Relaxed surfaces of ScNiB3 (R-3m)

Miller indices refer to the conventional cell with roughly a = 3.1 Å, c = 33.9 Å. A slab's termination, or an adsorbate's site, needn't be the most stable one. Unless it was free, the lattice is the bulk crystal's, which may come from another functional.

A (0001) slab with CO added as an adsorbate (B18CNi6OSc6), relaxed in RPBE with the first 18 atoms held:
32
Lattice="0 5.438 0 -4.7094 2.719 0 0 0 24.3676" pbc="T T F"
Ni 0 0 6.268
Ni -1.57 2.719 6.268
Ni -3.14 5.438 6.268
B -1.57 0.906 7.341
B -3.14 1.813 7.341
B 0 1.813 7.341
B -3.14 3.625 7.341
B 0 3.625 7.341
B -1.57 4.532 7.341
Sc 0 0 9.16
Sc -1.57 2.719 9.16
Sc -3.14 5.438 9.16
B -1.57 0.906 10.934
B -3.14 1.813 10.934
B 0 1.813 10.934
B -3.14 3.625 10.934
B 0 3.625 10.934
B -1.57 4.532 10.934
Sc -1.57 2.719 12.709
Sc -3.14 5.438 12.709
Sc 0 0 12.751
B -1.568 0.906 14.506
B -3.141 1.814 14.506
B -3.14 3.625 14.506
B -4.709 4.53 14.506
B -1.567 4.533 14.506
B -4.709 6.347 14.506
Ni -1.569 2.719 15.59
Ni -3.139 5.438 15.59
Ni -4.709 2.72 15.798
C 0 5.429 17.602
O 0 5.419 18.76

A (0001) slab with CO added as an adsorbate (B18CNi6OSc6), relaxed in RPBE with the first 18 atoms held:
32
Lattice="0 5.438 0 -4.7094 2.719 0 0 0 24.3676" pbc="T T F"
Ni 0 0 6.268
Ni -1.57 2.719 6.268
Ni -3.14 5.438 6.268
B -1.57 0.906 7.341
B -3.14 1.813 7.341
B 0 1.813 7.341
B -3.14 3.625 7.341
B 0 3.625 7.341
B -1.57 4.532 7.341
Sc 0 0 9.16
Sc -1.57 2.719 9.16
Sc -3.14 5.438 9.16
B -1.57 0.906 10.934
B -3.14 1.813 10.934
B 0 1.813 10.934
B -3.14 3.625 10.934
B 0 3.625 10.934
B -1.57 4.532 10.934
Sc -4.709 2.719 12.737
Sc -1.57 2.719 12.707
Sc -3.14 5.438 12.737
B -1.57 0.955 14.406
B -1.57 4.483 14.406
B -3.162 3.622 14.535
B -4.687 4.535 14.535
B -4.687 6.341 14.535
B -3.162 7.254 14.535
Ni -1.57 2.72 15.616
Ni -2.901 5.437 15.764
Ni -0.239 5.437 15.764
C -1.57 5.428 17.217
O -1.57 5.419 18.391
